Relaxed point defects in Ta5N6 (P63/mcm)

Each is one defect in a periodic cell, named by the atoms that it adds and removes. Nearby atoms may have rearranged, and its site needn't be the most stable one. Unless it was free, the lattice is the bulk crystal's, which may come from another functional.

Cu in place of one Ta atom (CuN48Ta39), relaxed in r2SCAN:
88
Lattice="-10.3705 0 0 5.1852 -8.9811 0 0 0 10.4211" pbc="T T T"
Ta -2.772 -7.381 0
Ta 2.772 -7.381 0
Ta 0 -6.051 0
Cu -5.185 -5.987 0
Ta -5.185 -3.2 0
Ta 0 -2.994 0
Ta -7.723 -1.465 0
Ta -2.648 -1.465 0
N -1.788 -8.974 1.258
N 3.411 -8.967 1.254
N -4.273 -7.468 1.318
N 0.9 -7.436 1.258
N -1.718 -6.034 1.254
N 3.446 -6.037 1.318
N -4.359 -4.457 1.318
N 0.804 -4.496 1.256
N -6.878 -2.961 1.254
N -1.703 -2.939 1.256
N -4.297 -1.552 1.258
N -9.472 -1.546 1.256
Ta 1.676 -8.969 2.605
Ta -6.013 -7.527 2.607
Ta -0.848 -7.536 2.605
Ta -3.438 -5.935 2.607
Ta 1.727 -5.945 2.625
Ta -6.105 -4.501 2.607
Ta -0.918 -4.49 2.607
Ta -3.42 -3.014 2.625
Ta 1.755 -3.041 2.607
Ta -6.013 -1.457 2.605
Ta -0.837 -1.451 2.607
Ta -8.678 -0.022 2.625
N -4.296 -7.457 3.944
N 3.468 -6.022 3.944
N -4.357 -4.483 3.944
N 3.414 -8.98 3.95
N 0.873 -7.451 3.954
N -1.708 -6.025 3.95
N 0.812 -4.486 3.952
N -6.892 -2.957 3.95
N -1.698 -2.951 3.952
N -4.297 -1.521 3.954
N 0.886 -1.545 3.952
N -6.947 -0.009 3.954
Ta -2.607 -7.476 5.211
Ta 2.607 -7.476 5.211
Ta -5.185 -5.987 5.211
Ta 0 -5.998 5.211
Ta -5.185 -3.01 5.211
Ta 0 -2.994 5.211
Ta -7.768 -1.491 5.211
Ta -2.602 -1.491 5.211
N -3.414 -8.98 6.471
N -0.873 -7.451 6.468
N 4.296 -7.457 6.477
N -3.468 -6.022 6.477
N 1.708 -6.025 6.471
N -6.014 -4.483 6.477
N -0.812 -4.486 6.47
N -3.479 -2.957 6.471
N 1.698 -2.951 6.47
N -6.074 -1.521 6.468
N -0.886 -1.545 6.47
N -3.424 -0.009 6.468
Ta -1.676 -8.969 7.816
Ta -4.357 -7.527 7.814
Ta 0.848 -7.536 7.816
Ta -6.932 -5.935 7.814
Ta -1.727 -5.945 7.796
Ta -4.266 -4.501 7.814
Ta 0.918 -4.49 7.814
Ta -6.951 -3.014 7.796
Ta -1.755 -3.041 7.814
Ta -4.358 -1.457 7.816
Ta 0.837 -1.451 7.814
Ta -1.693 -0.022 7.796
N 4.273 -7.468 9.103
N -3.446 -6.037 9.103
N -6.012 -4.457 9.103
N -3.411 -8.967 9.167
N 1.788 -8.974 9.163
N -0.9 -7.436 9.163
N 1.718 -6.034 9.167
N -0.804 -4.496 9.165
N -3.492 -2.961 9.167
N -8.668 -2.939 9.165
N -6.073 -1.552 9.163
N -0.899 -1.546 9.165

Cu in place of one N atom (CuN47Ta40), relaxed in r2SCAN:
88
Lattice="-10.3705 0 0 5.1852 -8.9811 0 0 0 10.4211" pbc="T T T"
Ta 2.639 -7.466 0.014
Ta 0.012 -5.992 0.037
Ta -5.174 -2.989 0.037
Ta -2.547 -1.515 0.014
N -4.285 -7.444 1.253
N 0.903 -7.442 1.273
N -6.872 -6.018 1.277
N -1.689 -6.033 1.273
N -4.353 -4.501 1.265
N 0.832 -4.48 1.265
N -1.687 -2.963 1.277
N -6.874 -2.948 1.273
N -9.47 -1.537 1.253
N -4.282 -1.539 1.273
N -6.918 0 1.273
N -1.756 0 1.271
Ta -6.012 -7.521 2.604
Ta -0.825 -7.529 2.617
Ta -3.411 -5.948 2.602
Ta 1.767 -5.938 2.616
Ta -6.079 -4.491 2.605
Ta -0.894 -4.49 2.605
Ta -8.596 -3.033 2.602
Ta -3.419 -3.043 2.616
Ta -6.011 -1.452 2.617
Ta -0.827 -1.46 2.604
Ta -8.672 0 2.589
Ta -3.489 0 2.609
N -4.287 -7.433 3.935
N -4.35 -4.484 3.945
N 0.836 -4.497 3.945
N -9.472 -1.549 3.935
N -6.946 0 3.926
N 0.885 -7.453 3.952
N -1.694 -6.056 3.951
N -6.88 -6.016 3.956
N -1.695 -2.965 3.956
N -6.879 -2.925 3.951
N -4.3 -1.528 3.952
N -1.76 0 3.961
Ta 2.571 -7.453 5.201
Ta -5.139 -5.953 5.204
Ta -0.045 -6.006 5.205
Ta -5.231 -2.975 5.205
Ta 0.046 -3.028 5.204
Ta -2.614 -1.528 5.201
Ta -2.594 -7.604 5.328
Ta -7.779 -1.377 5.328
Cu -9.92 0 5.785
N -0.835 -7.435 6.489
N 4.29 -7.433 6.459
N -3.491 -6.011 6.507
N 1.713 -6.028 6.482
N -5.991 -4.492 6.485
N -0.806 -4.489 6.485
N -3.473 -2.954 6.482
N 1.694 -2.97 6.507
N -6.02 -1.546 6.489
N -0.895 -1.549 6.459
N -3.38 0 6.482
Ta 0.867 -7.527 7.834
Ta -6.933 -5.947 7.826
Ta -1.731 -5.932 7.825
Ta -4.251 -4.473 7.827
Ta 0.935 -4.508 7.827
Ta -6.916 -3.049 7.825
Ta -1.748 -3.034 7.826
Ta -4.318 -1.454 7.834
Ta -6.813 0 7.751
Ta -1.672 0 7.843
Ta -4.338 -7.466 7.898
Ta 0.847 -1.515 7.898
N -8.572 0 9.086
N 4.279 -7.484 9.165
N -0.87 -7.429 9.165
N -3.413 -5.974 9.188
N 1.725 -6.031 9.177
N -5.985 -4.488 9.173
N -0.8 -4.494 9.173
N -8.599 -3.007 9.188
N -3.46 -2.95 9.177
N -6.055 -1.552 9.165
N -0.906 -1.497 9.165
N -3.391 0 9.176
Ta -2.568 -7.519 10.396
Ta -5.159 -6.015 10.376
Ta 0.026 -2.966 10.376
Ta -7.753 -1.462 10.396
